Relaxed structures: P-3m1 ZrTe2(0001) on Fm-3m Cu(110)

5 cells of ZrTe2(0001) on 8 of Cu(110), with [1-100] along [001]; the film is strained by +3.3% and +1.2% in the plane and −2.4% along its normal. The learned potential PET-MAD placed the film on the substrate, for up to three pairs of terminations. DFT then relaxed up to 6 Å on each side of the interface, with the rest of the substrate held and the rest of the film rigid, and the same atoms of each slab alone.

The interface (80 Cu, 20 Te and 10 Zr atoms), relaxed in r2SCAN+rVV10:
110
Lattice="0 7.1388 0 -10.0957 -3.5694 0 0 0 38.4" pbc="T T F"
Cu -8.83 -1.787 7.383
Cu -6.306 -1.787 7.383
Cu -8.83 1.783 7.383
Cu -6.306 1.783 7.383
Cu -3.782 1.783 7.383
Cu -1.258 1.783 7.383
Cu -3.782 5.352 7.383
Cu -1.258 5.352 7.383
Cu -10.092 -0.002 8.518
Cu -7.568 -0.002 8.518
Cu -5.044 -0.002 8.518
Cu -2.52 -0.002 8.518
Cu -10.092 3.568 8.518
Cu -7.568 3.568 8.518
Cu -5.044 3.568 8.518
Cu -2.52 3.568 8.518
Cu -8.829 -1.784 9.816
Cu -6.305 -1.785 9.816
Cu -8.829 1.785 9.816
Cu -6.305 1.785 9.816
Cu -3.781 1.785 9.816
Cu -1.257 1.785 9.816
Cu -3.781 5.354 9.816
Cu -1.257 5.354 9.816
Cu -10.094 -3.569 11.051
Cu -10.094 0 11.051
Cu -7.57 0 11.051
Cu -5.046 0 11.051
Cu -2.523 0 11.051
Cu -7.57 3.569 11.051
Cu -5.046 3.569 11.051
Cu -2.523 3.569 11.051
Cu -8.834 -1.785 12.289
Cu -6.31 -1.785 12.289
Cu -8.834 1.785 12.289
Cu -6.31 1.785 12.289
Cu -3.786 1.785 12.289
Cu -1.262 1.785 12.289
Cu -3.786 5.354 12.289
Cu -1.262 5.354 12.289
Cu -7.574 0.001 13.548
Cu -2.522 0 13.549
Cu -0.005 0.002 13.547
Cu -5.049 3.57 13.547
Cu -2.531 3.571 13.55
Cu -10.094 0 13.554
Cu -5.053 0.001 13.556
Cu -7.573 3.57 13.559
Cu -8.838 -1.786 14.789
Cu -6.314 -1.784 14.79
Cu -8.836 1.789 14.789
Cu -6.315 1.787 14.79
Cu -3.792 1.782 14.786
Cu -1.266 1.792 14.785
Cu -3.791 5.36 14.787
Cu -1.266 5.35 14.785
Cu -7.577 -0.001 16.032
Cu -2.53 0.002 16.04
Cu -0.005 0 16.032
Cu -5.055 3.569 16.032
Cu -2.531 3.571 16.046
Cu -5.055 0.003 16.069
Cu -7.577 3.573 16.077
Cu -0.004 3.572 16.061
Cu -8.843 -1.777 17.312
Cu -6.313 -1.781 17.315
Cu -8.838 1.776 17.309
Cu -6.321 1.779 17.312
Cu -3.791 1.794 17.305
Cu -1.269 1.777 17.298
Cu -3.797 5.345 17.302
Cu -1.269 5.362 17.302
Cu -7.575 -0.006 18.461
Cu -5.036 0.005 18.541
Cu -2.532 0.001 18.477
Cu -5.067 3.563 18.459
Cu -2.529 3.571 18.495
Cu -0.022 3.573 18.524
Cu -0.001 7.136 18.461
Cu -7.587 3.573 18.552
Te -1.403 3.399 20.846
Te -7.475 -0.173 20.947
Te -3.486 -0.172 20.859
Te -9.457 3.393 20.897
Te -5.493 3.393 20.923
Zr -1.432 1.042 22.625
Zr -3.436 4.613 22.639
Zr -7.486 -2.52 22.699
Zr -9.515 1.048 22.671
Zr -5.456 1.048 22.688
Te -3.421 2.262 24.346
Te -1.439 5.837 24.343
Te -9.533 -1.317 24.355
Te -5.439 -1.321 24.365
Te -7.49 2.249 24.374
Te -7.474 -0.076 27.499
Te -3.436 -0.076 27.499
Te -9.493 3.493 27.499
Te -5.455 3.493 27.499
Te -1.417 3.493 27.499
Zr -7.477 -2.457 29.22
Zr -9.497 1.113 29.22
Zr -5.458 1.113 29.22
Zr -1.42 1.113 29.22
Zr -3.439 4.682 29.22
Te -9.49 -1.246 30.945
Te -5.451 -1.246 30.945
Te -7.471 2.324 30.945
Te -3.432 2.324 30.945
Te -1.413 5.893 30.945

The strained slab of P-3m1 ZrTe2(0001) alone (20 Te and 10 Zr atoms), relaxed in r2SCAN+rVV10:
30
Lattice="0 7.1388 0 -10.0957 -3.5694 0 0 0 24" pbc="T T F"
Te -7.478 -0.139 6.946
Te -3.44 -0.138 6.946
Te -9.497 3.431 6.946
Te -5.459 3.431 6.946
Te -1.421 3.431 6.946
Zr -7.478 -2.509 8.668
Zr -9.497 1.06 8.668
Zr -5.459 1.06 8.668
Zr -1.42 1.06 8.668
Zr -3.439 4.63 8.668
Te -9.495 -1.305 10.386
Te -5.457 -1.305 10.386
Te -7.476 2.264 10.386
Te -3.438 2.264 10.386
Te -1.418 5.834 10.386
Te -7.469 -0.093 13.608
Te -3.431 -0.093 13.608
Te -9.489 3.476 13.608
Te -5.45 3.476 13.608
Te -1.412 3.476 13.608
Zr -7.473 -2.474 15.329
Zr -9.492 1.095 15.329
Zr -5.453 1.095 15.329
Zr -1.415 1.095 15.329
Zr -3.434 4.665 15.329
Te -9.485 -1.263 17.054
Te -5.446 -1.263 17.054
Te -7.466 2.306 17.054
Te -3.427 2.306 17.054
Te -1.408 5.876 17.054
